Relaxed structures from a DFT study of gaseous AsFCl; name: chlorofluoroarsenic

They can include metastable forms and fragments. An ion may have rearranged or come apart. Learned potentials proposed many of the starting structures.

The neutral form of AsFCl (1 As, 1 Cl and 1 F atoms, doublet), relaxed in ωB97X-D3(BJ):
3
pbc="F F F"
As 0.404 0.641 0.394
F -1.312 0.593 0.121
Cl 0.908 -1.235 -0.515

The cation of AsFCl (1 As, 1 Cl and 1 F atoms, charge +1, singlet), relaxed in ωB97X-D3(BJ):
3
pbc="F F F"
As -0.087 0.373 0.702
F 0.473 1.137 -0.678
Cl -0.386 -1.51 -0.024

The anion of AsFCl (1 As, 1 Cl and 1 F atoms, charge -1, singlet), relaxed in ωB97X-D3(BJ):
3
pbc="F F F"
As 0.427 0.687 0.439
F -1.363 0.611 0.114
Cl 0.936 -1.298 -0.554
